Relaxed crystal structures

Tl2Mn(H2P2O7)2·2H2O (P-1), relaxed in r2SCAN+U:
{"group": "P-1", "cell": {"a": 6.931, "b": 7.542, "c": 7.749, "alpha": 80.22, "beta": 72.51, "gamma": 84.36}, "sites": [["Tl", "2i", 0.3914, 0.7667, 0.2018], ["Mn", "1a", 0, 0, 0], ["H", "2i", 0.1104, 0.3254, 0.7804], ["H", "2i", 0.1249, 0.1936, 0.6383], ["H", "2i", 0.2376, 0.4542, 0.0341], ["H", "2i", 0.4433, 0.2376, 0.4174], ["P", "2i", 0.1697, 0.2292, 0.2579], ["P", "2i", 0.2489, 0.6884, 0.7466], ["O", "2i", 0.0527, 0.2183, 0.7626], ["O", "2i", 0.0695, 0.7377, 0.6504], ["O", "2i", 0.2016, 0.1063, 0.1163], ["O", "2i", 0.2256, 0.4958, 0.8409], ["O", "2i", 0.2538, 0.1623, 0.4156], ["O", "2i", 0.2465, 0.8245, 0.8682], ["O", "2i", 0.2538, 0.4181, 0.1631], ["O", "2i", 0.4345, 0.7035, 0.5723]]}

MnPO4·H2O (C2/c), relaxed in r2SCAN+U:
{"group": "C2/c", "cell": {"a": 6.866, "b": 7.574, "c": 7.987, "beta": 120.85}, "sites": [["Mn", "4b", 0, 0.5, 0], ["P", "4e", 0, 0.1727, 0.25], ["O", "8f", 0.1899, 0.056, 0.403], ["O", "8f", 0.1018, 0.289, 0.1548], ["O", "4e", 0, 0.6499, 0.25], ["H", "8f", 0.1347, 0.7262, 0.2966]]}

Tl2Mn(H2P2O7)2(O2) (C2/m), relaxed in r2SCAN+U:
{"group": "C2/m", "cell": {"a": 13.196, "b": 11.266, "c": 5.208, "beta": 112.03}, "sites": [["Tl", "4i", 0.3223, 0, 0.3574], ["Mn", "2a", 0, 0, 0], ["P", "8j", 0.113, 0.2522, 0.0286], ["O", "4i", 0.963, 0, 0.3839], ["O", "8j", 0.1166, 0.1292, 0.1515], ["O", "4g", 0, 0.3156, 0], ["O", "8j", 0.1966, 0.3368, 0.2467], ["O", "8j", 0.1265, 0.2563, 0.7564], ["H", "8j", 0.2734, 0.3099, 0.2725]]}

Tl2Mn(PO4)2(OH)2 (P21/c), relaxed in r2SCAN+U:
{"group": "P2_1/c", "cell": {"a": 7.54, "b": 7.764, "c": 8.105, "beta": 120.16}, "sites": [["Mn", "2a", 0, 0, 0], ["Tl", "4e", 0.7246, 0.2134, 0.5229], ["P", "4e", 0.2414, 0.1151, 0.7506], ["O", "4e", 0.7289, 0.1205, 0.7808], ["O", "4e", 0.156, 0.9883, 0.8414], ["O", "4e", 0.3947, 0.2408, 0.8987], ["O", "4e", 0.3512, 0.0123, 0.665], ["O", "4e", 0.0572, 0.2194, 0.5947], ["H", "4e", 0.5935, 0.0638, 0.7317]]}

Tl2MnO4 (Fd-3m), relaxed in r2SCAN+U:
{"group": "Fd-3m", "origin": 2, "cell": {"a": 9.316}, "sites": [["Mn", "8a", 0.125, 0.125, 0.125], ["Tl", "16d", 0.5, 0.5, 0.5], ["O", "32e", 0.2544, 0.2544, 0.2544]]}

TlMnO4 (Pnma), relaxed in r2SCAN+U:
{"group": "Pnma", "cell": {"a": 9.138, "b": 5.57, "c": 7.363}, "sites": [["Tl", "4c", 0.1817, 0.25, 0.1565], ["Mn", "4c", 0.0616, 0.25, 0.6969], ["O", "4c", 0.8984, 0.25, 0.6203], ["O", "4c", 0.1787, 0.25, 0.5361], ["O", "8d", 0.0862, 0.0157, 0.8205]]}

Mn3O8 (P-3), relaxed in r2SCAN+U:
{"group": "P-3", "cell": {"a": 4.909, "c": 6.976}, "sites": [["Mn", "1a", 0, 0, 0], ["Mn", "2d", "1/3", "2/3", 0.2449], ["O", "2d", "1/3", "2/3", 0.4685], ["O", "6g", 0.0345, 0.3375, 0.1602]]}

TlMnO(PO4) (Pnma), relaxed in r2SCAN+U:
{"group": "Pbnm", "cell": {"a": 7.592, "b": 8.916, "c": 6.495}, "sites": [["Tl", "4a", 0, 0, 0], ["Mn", "4c", 0.0864, 0.3472, 0.25], ["P", "4c", 0.1668, 0.3337, 0.75], ["O", "4c", 0.3742, 0.339, 0.75], ["O", "4c", 0.3275, 0.4651, 0.25], ["O", "4c", 0.1055, 0.4955, 0.75], ["O", "8d", 0.1104, 0.251, 0.5529]]}

MnPO4 (I-4), relaxed in r2SCAN+U:
{"group": "I-4", "cell": {"a": 5.564, "c": 5.108}, "sites": [["Mn", "2a", 0, 0, 0], ["P", "2c", 0, 0.5, 0.25], ["O", "8g", 0.1221, 0.3068, 0.0801]]}

TlMnPO4 (Pna21), relaxed in r2SCAN+U:
{"group": "Pna2_1", "cell": {"a": 8.468, "b": 9.775, "c": 5.259}, "sites": [["Tl", "4a", -0.0083, 0.6873, 0.97], ["Mn", "4a", 0.3394, 0.4457, 0.9393], ["P", "4a", 0.2333, 0.1033, -0.0034], ["O", "4a", 0.0673, 0.056, 0.0898], ["O", "4a", 0.2517, 0.2578, 0.0311], ["O", "4a", 0.3467, 1.0247, 0.178], ["O", "4a", 0.2629, 0.063, 0.7197]]}

RbMnPO4 (Pna21), relaxed in r2SCAN+U:
{"group": "Pna2_1", "cell": {"a": 8.952, "b": 9.706, "c": 5.182}, "sites": [["Rb", "4a", -0.0023, 0.6935, 0.97], ["Mn", "4a", 0.3356, 0.4477, 0.9618], ["P", "4a", 0.2107, 0.115, 0.0116], ["O", "4a", 0.0497, 0.0794, 0.1037], ["O", "4a", 0.247, 0.2646, 0.0864], ["O", "4a", 0.311, 1.014, 0.1642], ["O", "4a", 0.228, 0.0981, 0.719]]}

TlMnO3 (P-1), relaxed in r2SCAN+U:
{"group": "P-1", "cell": {"a": 5.469, "b": 7.956, "c": 5.326, "alpha": 92.02, "beta": 87.01, "gamma": 90.68}, "sites": [["Tl", "2i", 0.0507, 0.257, 0.9744], ["Tl", "2i", 0.5485, 0.2427, 0.5116], ["Mn", "1b", 0, 0, 0.5], ["Mn", "1d", 0.5, 0, 0], ["Mn", "1g", 0, 0.5, 0.5], ["Mn", "1e", 0.5, 0.5, 0], ["O", "2i", 0.9444, 0.2671, 0.3815], ["O", "2i", 0.4463, 0.2317, 0.1133], ["O", "2i", 0.28, 0.0599, 0.6874], ["O", "2i", 0.3144, 0.4311, 0.715], ["O", "2i", 0.2083, 0.9275, 0.2048], ["O", "2i", 0.1952, 0.5521, 0.1958]]}

TlMnPO4 (P63), relaxed in r2SCAN+U:
{"group": "P6_3", "cell": {"a": 5.348, "c": 9.279}, "sites": [["Tl", "2a", 0, 0, 0.235], ["Mn", "2b", "1/3", "2/3", 0.0188], ["P", "2b", "1/3", "2/3", 0.4023], ["O", "2b", "1/3", "2/3", 0.2363], ["O", "6c", 0.3957, 0.3373, -0.0443]]}

MnP2O7 (Pa-3), relaxed in r2SCAN+U:
{"group": "Pa-3", "cell": {"a": 7.879}, "sites": [["Mn", "4a", 0, 0, 0], ["P", "8c", 0.3834, 0.3834, 0.3834], ["O", "4b", 0.5, 0.5, 0.5], ["O", "24d", 0.2018, 0.1091, 0.9432]]}
